Relaxed surfaces of Hf2Rh6H (Fm-3m)

Miller indices refer to the conventional cell with roughly a = 7.9 Å. A slab's termination, or an adsorbate's site, needn't be the most stable one. Unless it was free, the lattice is the bulk crystal's, which may come from another functional.

A (111) slab (4 H, 8 Hf and 24 Rh atoms), relaxed in RPBE:
36
Lattice="5.6436 0 0 0 9.7749 0 0 0 24.2159" pbc="T T F"
H 0 0.025 7.798
Rh 1.428 0.827 8.68
Rh 4.215 0.827 8.68
Rh 2.822 3.251 8.737
Rh 1.405 5.703 8.727
Rh 4.238 5.703 8.727
Rh 0 8.136 8.67
Hf 0 3.254 8.78
Hf 2.822 8.146 8.769
Hf 0 0.002 10.874
Hf 2.822 4.888 10.899
Rh 2.822 0.008 10.956
Rh 1.415 2.441 10.963
Rh 4.228 2.441 10.963
Rh 0 4.891 10.96
Rh 1.405 7.329 10.954
Rh 4.238 7.329 10.954
H 0 3.264 12.118
H 2.822 8.14 12.098
Rh 0 1.621 13.26
Hf 2.822 1.627 13.342
Rh 1.416 4.075 13.262
Rh 4.227 4.075 13.262
Hf 0 6.516 13.316
Rh 2.822 6.513 13.256
Rh 1.406 8.963 13.253
Rh 4.237 8.963 13.253
Hf 0 3.258 15.447
Hf 2.822 8.15 15.436
Rh 1.394 0.802 15.536
Rh 4.25 0.802 15.536
Rh 2.822 3.268 15.546
Rh 1.416 5.701 15.489
Rh 4.227 5.701 15.489
Rh 0 8.153 15.479
H 2.822 1.604 16.418

A (111) slab with H added as an adsorbate (5 H, 8 Hf and 24 Rh atoms), relaxed in RPBE with the first 27 atoms held:
37
Lattice="5.6436 0 0 0 9.7749 0 0 0 24.2159" pbc="T T F"
H 0 0.025 6.548
Rh 1.428 0.827 7.43
Rh 4.215 0.827 7.43
Rh 0 8.136 7.42
Hf 0 3.254 7.53
Rh 2.822 3.251 7.487
Rh 1.405 5.703 7.477
Rh 4.238 5.703 7.477
Hf 2.822 8.146 7.519
Hf 0 0.002 9.624
Hf 2.822 4.888 9.649
Rh 2.822 0.008 9.706
Rh 1.415 2.441 9.713
Rh 4.228 2.441 9.713
Rh 0 4.891 9.71
Rh 1.405 7.329 9.704
Rh 4.238 7.329 9.704
H 2.822 8.14 10.848
H 0 3.264 10.868
Rh 0 1.621 12.01
Rh 1.416 4.075 12.012
Rh 4.227 4.075 12.012
Rh 2.822 6.513 12.006
Rh 1.406 8.963 12.003
Rh 4.237 8.963 12.003
Hf 2.822 1.627 12.092
Hf 0 6.516 12.066
Hf 0 3.255 14.207
Hf 2.822 8.147 14.203
Rh 1.392 0.801 14.278
Rh 4.252 0.801 14.278
Rh 2.822 3.282 14.282
Rh 1.431 5.691 14.269
Rh 4.212 5.691 14.269
Rh 0 8.169 14.263
H 2.822 1.627 15.134
H 0 6.523 15.119

A (111) slab with H added as an adsorbate (5 H, 8 Hf and 24 Rh atoms), relaxed in RPBE with the first 27 atoms held:
37
Lattice="5.6436 0 0 0 9.7749 0 0 0 24.2159" pbc="T T F"
H 0 0.025 6.548
Rh 1.428 0.827 7.43
Rh 4.215 0.827 7.43
Rh 0 8.136 7.42
Hf 0 3.254 7.53
Rh 2.822 3.251 7.487
Rh 1.405 5.703 7.477
Rh 4.238 5.703 7.477
Hf 2.822 8.146 7.519
Hf 0 0.002 9.624
Hf 2.822 4.888 9.649
Rh 2.822 0.008 9.706
Rh 1.415 2.441 9.713
Rh 4.228 2.441 9.713
Rh 0 4.891 9.71
Rh 1.405 7.329 9.704
Rh 4.238 7.329 9.704
H 2.822 8.14 10.848
H 0 3.264 10.868
Rh 0 1.621 12.01
Rh 1.416 4.075 12.012
Rh 4.227 4.075 12.012
Rh 2.822 6.513 12.006
Rh 1.406 8.963 12.003
Rh 4.237 8.963 12.003
Hf 2.822 1.627 12.092
Hf 0 6.516 12.066
Hf 0 3.253 14.2
Hf 2.822 8.146 14.196
Rh 0 8.154 14.233
Rh 1.392 0.801 14.283
Rh 4.251 0.801 14.283
Rh 2.822 3.251 14.294
Rh 1.432 5.699 14.26
Rh 4.211 5.699 14.26
H 2.822 1.582 15.17
H 0 5.285 15.287

A (111) slab with OH added as an adsorbate (5 H, 8 Hf, 1 O and 24 Rh atoms), relaxed in RPBE with the first 27 atoms held:
38
Lattice="5.6436 0 0 0 9.7749 0 0 0 24.2159" pbc="T T F"
H 0 0.025 6.548
Rh 1.428 0.827 7.43
Rh 4.215 0.827 7.43
Rh 0 8.136 7.42
Hf 0 3.254 7.53
Rh 2.822 3.251 7.487
Rh 1.405 5.703 7.477
Rh 4.238 5.703 7.477
Hf 2.822 8.146 7.519
Hf 0 0.002 9.624
Hf 2.822 4.888 9.649
Rh 2.822 0.008 9.706
Rh 1.415 2.441 9.713
Rh 4.228 2.441 9.713
Rh 0 4.891 9.71
Rh 1.405 7.329 9.704
Rh 4.238 7.329 9.704
H 2.822 8.14 10.848
H 0 3.264 10.868
Rh 0 1.621 12.01
Rh 1.416 4.075 12.012
Rh 4.227 4.075 12.012
Rh 2.822 6.513 12.006
Rh 1.406 8.963 12.003
Rh 4.237 8.963 12.003
Hf 2.822 1.627 12.092
Hf 0 6.516 12.066
Hf 5.642 3.249 14.209
Rh 1.399 5.663 14.212
Rh 4.24 5.666 14.213
Rh 5.637 8.156 14.18
Rh 1.378 0.816 14.263
Rh 4.262 0.815 14.263
Rh 2.821 3.261 14.288
Hf 2.815 8.136 14.476
H 2.82 1.58 15.137
O 2.754 7.943 16.408
H 2.419 7.803 17.3

A (111) slab with OH added as an adsorbate (5 H, 8 Hf, 1 O and 24 Rh atoms), relaxed in RPBE with the first 27 atoms held:
38
Lattice="5.6436 0 0 0 9.7749 0 0 0 24.2159" pbc="T T F"
H 0 0.025 6.548
Rh 1.428 0.827 7.43
Rh 4.215 0.827 7.43
Rh 0 8.136 7.42
Hf 0 3.254 7.53
Rh 2.822 3.251 7.487
Rh 1.405 5.703 7.477
Rh 4.238 5.703 7.477
Hf 2.822 8.146 7.519
Hf 0 0.002 9.624
Hf 2.822 4.888 9.649
Rh 2.822 0.008 9.706
Rh 1.415 2.441 9.713
Rh 4.228 2.441 9.713
Rh 0 4.891 9.71
Rh 1.405 7.329 9.704
Rh 4.238 7.329 9.704
H 2.822 8.14 10.848
H 0 3.264 10.868
Rh 0 1.621 12.01
Rh 1.416 4.075 12.012
Rh 4.227 4.075 12.012
Rh 2.822 6.513 12.006
Rh 1.406 8.963 12.003
Rh 4.237 8.963 12.003
Hf 2.822 1.627 12.092
Hf 0 6.516 12.066
Hf 0.006 3.259 14.208
Rh 1.385 5.647 14.242
Rh 4.224 5.66 14.208
Rh 5.576 8.153 14.223
Rh 1.378 0.83 14.268
Rh 4.248 0.809 14.272
Rh 2.834 3.254 14.287
Hf 2.812 8.146 14.292
H 2.826 1.577 15.161
O 1.68 7.443 15.872
H 1.475 7.343 16.811

A (111) slab (2 H, 4 Hf and 12 Rh atoms), relaxed in RPBE with the first 10 atoms held:
18
Lattice="5.6436 0 0 -2.8218 4.8875 0 0 0 23.0639" pbc="T T F"
H 0 0 6.596
Rh 1.426 0.823 7.452
Rh 4.218 0.823 7.452
Rh 2.822 3.241 7.452
Hf 0 3.258 7.504
Hf 0 0 9.706
Rh 2.822 0.013 9.697
Rh 1.422 2.437 9.697
Rh 4.222 2.437 9.697
H 0 3.258 10.858
Rh 0 1.629 12.018
Rh -1.411 4.073 12.018
Rh 1.411 4.073 12.018
Hf 2.822 1.629 12.069
Hf 0 3.258 14.203
Rh 1.41 0.814 14.254
Rh 4.234 0.814 14.254
Rh 2.822 3.26 14.254

A (111) slab with CO added as an adsorbate (1 C, 2 H, 4 Hf, 1 O and 12 Rh atoms), relaxed in RPBE with the first 10 atoms held:
20
Lattice="5.6436 0 0 -2.8218 4.8875 0 0 0 23.0639" pbc="T T F"
H 0 0 6.596
Rh 1.426 0.823 7.452
Rh 4.218 0.823 7.452
Rh 2.822 3.241 7.452
Hf 0 3.258 7.504
Hf 0 0 9.706
Rh 2.822 0.013 9.697
Rh 1.422 2.437 9.697
Rh 4.222 2.437 9.697
H 0 3.258 10.858
Rh 0 1.628 12.009
Rh -1.412 4.074 12.009
Rh 1.412 4.074 12.009
Hf 2.822 1.629 12.077
Hf 0 3.258 14.192
Rh 1.409 0.813 14.309
Rh 4.236 0.813 14.309
Rh 2.822 3.261 14.309
C 2.823 1.629 15.637
O 2.823 1.629 16.836

A (111) slab with CO added as an adsorbate (1 C, 2 H, 4 Hf, 1 O and 12 Rh atoms), relaxed in RPBE with the first 10 atoms held:
20
Lattice="5.6436 0 0 -2.8218 4.8875 0 0 0 23.0639" pbc="T T F"
H 0 0 6.596
Rh 1.426 0.823 7.452
Rh 4.218 0.823 7.452
Rh 2.822 3.241 7.452
Hf 0 3.258 7.504
Hf 0 0 9.706
Rh 2.822 0.013 9.697
Rh 1.422 2.437 9.697
Rh 4.222 2.437 9.697
H 0 3.258 10.858
Rh 0 1.621 12.034
Hf 2.822 1.629 11.963
Rh -1.418 4.077 12.034
Rh 1.418 4.077 12.034
Hf 0 3.258 14.205
Rh 1.44 0.831 14.346
Rh 4.204 0.831 14.346
Rh 2.822 3.225 14.346
C 0 0 15.609
O 0 0 16.811

A (111) slab with CO added as an adsorbate (1 C, 2 H, 4 Hf, 1 O and 12 Rh atoms), relaxed in RPBE with the first 13 atoms held:
20
Lattice="5.6436 0 0 -2.8218 4.8875 0 0 0 23.0639" pbc="T T F"
Rh 1.415 0.817 6.324
Rh 4.228 0.817 6.324
Rh 2.822 3.253 6.324
Hf 0 3.258 6.366
Rh 0 1.616 8.545
Rh -1.422 4.079 8.545
Rh 1.422 4.079 8.545
Hf 2.822 1.629 8.554
H 0 3.258 9.706
Hf 0 0 10.858
Rh 2.822 0.013 10.867
Rh 1.422 2.437 10.867
Rh 4.222 2.437 10.867
Hf -0.013 3.266 13.033
Rh 1.384 0.831 13.095
Rh 2.795 3.274 13.095
Rh 4.167 0.853 13.249
H -1.695 4.237 14.092
C 4.355 0.743 15.096
O 4.454 0.685 16.254
